Relaxed structures: P42/n Hf3Ge(100) on P4/nmm WO3(001)

1 cell of Hf3Ge(100) on 2 of WO3(001), with [001] along [100]; the film is strained by −1.7% and −2.6% in the plane and +1.8% along its normal. The learned potential PET-MAD placed the film on the substrate, for up to three pairs of terminations. DFT then relaxed up to 6 Å on each side of the interface, with the rest of the substrate held and the rest of the film rigid, and the same atoms of each slab alone.

The strained slab of P42/n Hf3Ge(100) alone (12 Ge and 36 Hf atoms), relaxed in r2SCAN+rVV10:
48
Lattice="5.3025 0 0 0 10.6049 0 0 0 30.24" pbc="T T F"
Hf 1.967 7.787 7.168
Hf 4.367 9.538 7.381
Hf 2.804 3.44 7.702
Hf 4.373 6.3 7.994
Ge 0.146 3.717 8.077
Hf 1.742 0.092 8.371
Hf 4.336 1.414 9.175
Ge 0.519 8.245 9.332
Hf 1.675 5.631 9.416
Hf 3.158 8.348 9.963
Hf 1.573 2.514 10.368
Hf 4.137 4.448 10.508
Ge 2.834 0.209 11.098
Hf 0.229 10.139 11.266
Hf 0.226 7.141 11.83
Ge 2.836 6.467 11.97
Hf 4.192 2.241 12.483
Hf 1.528 4.189 12.733
Hf 3.159 8.944 13.095
Hf 1.65 1.061 13.538
Ge 0.543 9.06 13.803
Hf 4.302 5.29 13.964
Hf 1.7 6.686 14.676
Ge 0.151 2.915 14.839
Hf 4.347 0.312 15.104
Hf 2.838 3.036 15.543
Hf 4.473 7.783 15.908
Hf 1.797 9.759 16.164
Ge 3.17 5.512 16.637
Hf 0.482 4.832 16.807
Hf 0.481 1.844 17.375
Ge 3.169 1.169 17.547
Hf 1.752 7.526 18.025
Hf 4.447 9.483 18.295
Hf 2.839 3.635 18.647
Hf 4.306 6.374 19.125
Ge 0.155 3.765 19.293
Hf 1.684 10.59 19.522
Hf 4.316 1.381 20.212
Ge 0.483 8.232 20.437
Hf 1.617 5.63 20.609
Hf 1.602 2.488 21.287
Hf 3.099 8.382 21.273
Hf 4.173 4.38 21.578
Ge 2.889 0.304 22.295
Hf 0.293 10.182 22.315
Hf 0.286 7.018 22.847
Ge 2.946 6.316 23.078

The interface (12 Ge, 36 Hf, 72 O and 24 W atoms), relaxed in r2SCAN+rVV10:
144
Lattice="5.3025 0 0 0 10.6049 0 0 0 53.76" pbc="T T F"
O 0 2.65 6.983
O 0 7.953 6.983
W 0.006 2.653 8.668
W 0.006 7.955 8.668
O 1.351 1.299 8.943
O 3.949 1.298 8.945
O 1.346 4.006 8.933
O 3.942 3.998 8.933
O 1.351 6.601 8.943
O 3.949 6.601 8.945
O 1.346 9.309 8.933
O 3.942 9.301 8.933
W 2.656 0.001 9.359
W 2.656 5.304 9.359
O 5.3 2.655 10.991
O 5.3 7.958 10.991
O 2.653 5.3 11.077
O 2.653 10.602 11.077
W 0 2.651 12.746
W 0 7.954 12.746
O 1.326 1.326 13.002
O 3.977 1.326 13.002
O 1.326 3.977 13.002
O 3.977 3.977 13.002
O 1.326 6.628 13.002
O 3.977 6.628 13.002
O 1.326 9.279 13.002
O 3.977 9.279 13.002
W 2.651 0 13.259
W 2.651 5.302 13.259
O 0 2.651 14.913
O 0 7.954 14.913
O 2.651 0 15.012
O 2.651 5.302 15.012
W 0 2.651 16.666
W 0 7.954 16.666
O 1.326 1.326 16.923
O 3.977 1.326 16.923
O 1.326 3.977 16.923
O 3.977 3.977 16.923
O 1.326 6.628 16.923
O 3.977 6.628 16.923
O 1.326 9.279 16.923
O 3.977 9.279 16.923
W 2.651 0 17.179
W 2.651 5.302 17.179
O 0 2.651 18.833
O 0 7.954 18.833
O 2.651 0 18.932
O 2.651 5.302 18.932
W 0 2.651 20.586
W 0 7.954 20.586
O 1.326 1.326 20.843
O 3.977 1.326 20.843
O 1.326 3.977 20.843
O 3.977 3.977 20.843
O 1.326 6.628 20.843
O 3.977 6.628 20.843
O 1.326 9.279 20.843
O 3.977 9.279 20.843
W 2.651 0 21.099
W 2.651 5.302 21.099
O 0 2.651 22.754
O 0 7.954 22.754
O 2.651 0 22.853
O 2.651 5.302 22.853
W 0 2.651 24.507
W 0 7.954 24.507
O 1.326 1.326 24.763
O 3.977 1.326 24.763
O 1.326 3.977 24.763
O 3.977 3.977 24.763
W 2.637 5.303 24.845
O 1.326 6.628 24.763
O 3.977 6.628 24.763
O 1.326 9.279 24.763
O 3.977 9.279 24.763
W 2.639 10.6 24.846
O 0.245 7.85 26.646
O 2.525 0.118 26.714
O 2.538 5.189 26.832
O 0.078 2.862 26.887
O 3.72 9.019 28.286
W 5.171 7.945 28.362
W 2.653 0.08 28.543
O 4.25 6.284 28.503
O 4.167 1.185 28.56
W 0.025 2.643 28.617
W 2.675 5.272 28.629
O 1.076 9.439 28.791
O 1.51 1.571 28.965
O 0.946 4.37 29.13
O 1.715 6.899 29.065
O 3.641 3.66 29.155
O 3.069 10.28 30.377
Hf 1.941 8.484 30.504
O 2.733 5.261 30.843
Ge 4.706 7.672 31.047
Hf 0.674 5.184 31.135
Hf 3.418 3.337 31.355
Hf 4.296 10.174 31.986
Hf 0.61 2.167 32.353
Hf 3.145 6.428 32.715
Ge 1.615 10.28 32.75
Hf 0.579 7.848 33.474
Ge 2.033 4.06 33.636
Hf 3.223 1.504 33.929
Hf 4.678 4.236 34.233
Hf 3.051 8.97 34.74
Hf 0.378 0.337 35.045
Ge 4.371 6.684 35.403
Hf 1.76 6.012 35.613
Hf 1.732 3.048 36.185
Ge 4.346 2.369 36.359
Hf 0.419 8.725 36.835
Hf 3.045 0.089 37.085
Hf 4.676 4.845 37.447
Hf 3.167 7.566 37.891
Ge 2.06 4.961 38.156
Hf 0.516 1.191 38.316
Hf 3.217 2.587 39.029
Ge 1.668 9.421 39.191
Hf 0.561 6.818 39.456
Hf 4.355 9.542 39.895
Hf 0.688 3.684 40.26
Hf 3.313 5.66 40.516
Ge 4.687 1.413 40.989
Hf 1.998 0.733 41.159
Hf 2.016 8.336 41.716
Ge 4.706 7.649 41.882
Hf 3.307 3.436 42.449
Hf 0.652 5.356 42.664
Hf 4.361 10.125 43.002
Hf 0.508 2.239 43.484
Ge 1.686 10.253 43.64
Hf 3.212 6.487 43.87
Hf 0.546 7.893 44.563
Ge 2.02 4.083 44.9
Hf 3.118 1.539 44.984
Hf 4.651 4.249 45.384
Hf 3.15 8.988 45.66
Hf 0.304 0.287 45.822
Hf 1.903 6.165 46.608
Ge 4.495 6.699 46.667

The strained slab of P42/n Hf3Ge(100) alone (12 Ge and 36 Hf atoms), relaxed in r2SCAN+rVV10:
48
Lattice="5.3025 0 0 0 10.6049 0 0 0 30.24" pbc="T T F"
Ge 4.568 7.657 7.089
Hf 1.863 8.226 7.198
Hf 3.447 3.601 7.973
Hf 0.6 5.39 8.103
Hf 4.357 10.086 8.416
Hf 0.599 2.213 8.802
Ge 1.708 10.298 8.89
Hf 3.215 6.51 9.233
Hf 0.532 7.882 9.92
Ge 2.028 4.121 10.144
Hf 3.222 1.554 10.27
Hf 4.668 4.246 10.77
Hf 3.078 9.018 11.135
Hf 0.381 0.354 11.325
Ge 4.353 6.723 11.896
Hf 1.741 6.041 12.07
Hf 1.741 3.048 12.632
Ge 4.355 2.369 12.806
Hf 0.429 8.724 13.281
Hf 3.054 0.089 13.532
Hf 4.685 4.845 13.894
Hf 3.176 7.566 14.337
Ge 2.069 4.96 14.603
Hf 0.526 1.191 14.763
Hf 3.226 2.586 15.476
Ge 1.677 9.42 15.638
Hf 0.571 6.817 15.903
Hf 4.364 9.541 16.342
Hf 0.697 3.684 16.707
Hf 3.323 5.66 16.963
Ge 4.696 1.413 17.436
Hf 2.008 0.732 17.606
Hf 2.025 8.336 18.163
Ge 4.715 7.648 18.329
Hf 3.316 3.436 18.895
Hf 0.661 5.356 19.111
Hf 4.37 10.124 19.448
Hf 0.517 2.238 19.931
Ge 1.695 10.253 20.087
Hf 3.221 6.486 20.317
Hf 0.555 7.892 21.009
Ge 2.029 4.083 21.347
Hf 3.127 1.539 21.431
Hf 4.66 4.249 21.831
Hf 3.159 8.987 22.107
Hf 0.314 0.287 22.269
Hf 1.912 6.164 23.055
Ge 4.504 6.698 23.114

The interface (12 Ge, 36 Hf, 72 O and 24 W atoms), relaxed in r2SCAN+rVV10:
144
Lattice="5.3025 0 0 0 10.6049 0 0 0 53.76" pbc="T T F"
O 0 2.65 7.063
O 0 7.953 7.063
W 0.006 2.653 8.748
W 0.006 7.955 8.748
O 1.351 1.299 9.023
O 3.949 1.298 9.025
O 1.346 4.006 9.013
O 3.942 3.998 9.013
O 1.351 6.601 9.023
O 3.949 6.601 9.025
O 1.346 9.309 9.013
O 3.942 9.301 9.013
W 2.656 0.001 9.439
W 2.656 5.304 9.439
O 5.3 2.655 11.071
O 5.3 7.958 11.071
O 2.653 5.3 11.157
O 2.653 10.602 11.157
W 0 2.651 12.826
W 0 7.954 12.826
O 1.326 1.326 13.082
O 3.977 1.326 13.082
O 1.326 3.977 13.082
O 3.977 3.977 13.082
O 1.326 6.628 13.082
O 3.977 6.628 13.082
O 1.326 9.279 13.082
O 3.977 9.279 13.082
W 2.651 0 13.339
W 2.651 5.302 13.339
O 0 2.651 14.993
O 0 7.954 14.993
O 2.651 0 15.092
O 2.651 5.302 15.092
W 0 2.651 16.746
W 0 7.954 16.746
O 1.326 1.326 17.003
O 3.977 1.326 17.003
O 1.326 3.977 17.003
O 3.977 3.977 17.003
O 1.326 6.628 17.003
O 3.977 6.628 17.003
O 1.326 9.279 17.003
O 3.977 9.279 17.003
W 2.651 0 17.259
W 2.651 5.302 17.259
O 0 2.651 18.913
O 0 7.954 18.913
O 2.651 0 19.012
O 2.651 5.302 19.012
W 0 2.651 20.666
W 0 7.954 20.666
O 1.326 1.326 20.923
O 3.977 1.326 20.923
O 1.326 3.977 20.923
O 3.977 3.977 20.923
O 1.326 6.628 20.923
O 3.977 6.628 20.923
O 1.326 9.279 20.923
O 3.977 9.279 20.923
W 2.651 0 21.18
W 2.651 5.302 21.18
O 0 2.651 22.834
O 0 7.954 22.834
O 2.651 0 22.933
O 2.651 5.302 22.933
W 0 2.651 24.587
W 0 7.954 24.587
O 1.326 1.326 24.843
O 3.977 1.326 24.843
O 1.326 3.977 24.843
O 3.977 3.977 24.843
O 1.326 6.628 24.843
O 3.977 6.628 24.843
O 1.326 9.279 24.843
O 3.977 9.279 24.843
W 2.662 10.6 24.895
W 2.662 5.298 24.996
O 5.091 2.733 26.802
O 5.2 8.007 26.785
O 2.795 10.596 26.809
O 2.688 5.232 26.915
W 0 2.769 28.526
W 5.273 7.974 28.526
W 2.53 0.031 28.587
O 1.518 1.652 28.591
O 1.073 9.552 28.56
O 4.189 6.46 28.733
O 1.027 4.263 28.798
W 2.644 5.402 28.778
O 1.494 6.873 28.79
O 4.14 1.194 29.009
O 3.646 3.682 29.232
O 3.714 9.091 29.171
O 2.229 0.232 30.617
Hf 3.292 2.057 30.773
O 2.892 5.607 30.803
Hf 3.366 9.232 31.301
Ge 0.517 2.757 31.427
Ge 0.652 8.36 31.484
Hf 4.564 4.945 31.964
Hf 0.754 0.332 32.383
Hf 2.056 6.388 32.458
Ge 3.36 0.623 33.33
Hf 2.139 3.198 33.353
Hf 4.653 7.579 33.691
Hf 2.044 8.951 34.243
Hf 4.812 2.568 34.522
Ge 3.567 5.16 34.462
Hf 0.866 5.31 35.172
Hf 4.615 10.041 35.508
Hf 2.045 1.397 35.776
Ge 0.592 7.776 36.261
Hf 3.278 7.07 36.41
Hf 3.278 4.086 36.974
Ge 0.59 3.407 37.149
Hf 1.966 9.762 37.624
Hf 4.591 1.127 37.875
Hf 0.919 5.883 38.237
Hf 4.713 8.604 38.68
Ge 3.606 5.999 38.945
Hf 2.063 2.229 39.105
Hf 4.763 3.624 39.818
Ge 3.214 10.459 39.98
Hf 2.108 7.856 40.245
Hf 0.599 10.579 40.685
Hf 2.234 4.722 41.05
Hf 4.86 6.698 41.306
Ge 0.924 2.461 41.798
Hf 3.534 1.787 41.943
Hf 3.548 9.375 42.511
Ge 0.934 8.694 42.672
Hf 4.894 4.477 43.263
Hf 2.199 6.391 43.408
Hf 0.603 0.567 43.798
Ge 3.234 0.668 44.435
Hf 2.071 3.283 44.352
Hf 4.709 7.523 44.648
Hf 2.009 8.848 45.386
Ge 3.625 5.2 45.74
Hf 4.688 2.605 45.782
Hf 0.969 5.492 46.089
Hf 4.683 10.071 46.433
Hf 1.824 1.134 46.618

The strained slab of P42/n Hf3Ge(100) alone (12 Ge and 36 Hf atoms), relaxed in r2SCAN+rVV10:
48
Lattice="5.3025 0 0 0 10.6049 0 0 0 30.24" pbc="T T F"
Ge 0.873 2.654 7.146
Hf 3.523 1.978 7.444
Ge 0.825 8.684 7.91
Hf 3.428 9.402 7.926
Hf 4.854 4.558 8.673
Hf 2.091 6.45 8.888
Hf 0.638 0.579 8.974
Hf 2.095 3.274 9.676
Ge 3.25 0.712 9.834
Hf 4.697 7.574 10.003
Hf 2.009 8.953 10.701
Ge 3.547 5.182 10.928
Hf 4.708 2.556 11.153
Hf 0.863 5.313 11.569
Hf 4.532 10.046 11.942
Hf 1.995 1.43 12.228
Ge 0.543 7.778 12.687
Hf 3.235 7.094 12.866
Hf 3.235 4.11 13.429
Ge 0.546 3.431 13.604
Hf 1.923 9.787 14.079
Hf 4.548 1.151 14.33
Hf 0.876 5.907 14.692
Hf 4.67 8.628 15.135
Ge 3.563 6.023 15.4
Hf 2.02 2.253 15.561
Hf 4.72 3.649 16.274
Ge 3.171 10.483 16.436
Hf 2.065 7.88 16.701
Hf 0.556 10.604 17.14
Hf 2.191 4.746 17.505
Hf 4.817 6.722 17.761
Ge 0.881 2.485 18.253
Hf 3.491 1.811 18.398
Hf 3.505 9.399 18.967
Ge 0.891 8.718 19.128
Hf 4.851 4.501 19.718
Hf 2.156 6.415 19.863
Hf 0.56 0.591 20.254
Hf 2.028 3.307 20.808
Ge 3.191 0.692 20.89
Hf 4.666 7.547 21.103
Hf 1.966 8.873 21.842
Hf 4.645 2.63 22.237
Ge 3.582 5.224 22.196
Hf 0.926 5.516 22.544
Hf 4.64 10.095 22.888
Hf 1.781 1.159 23.074
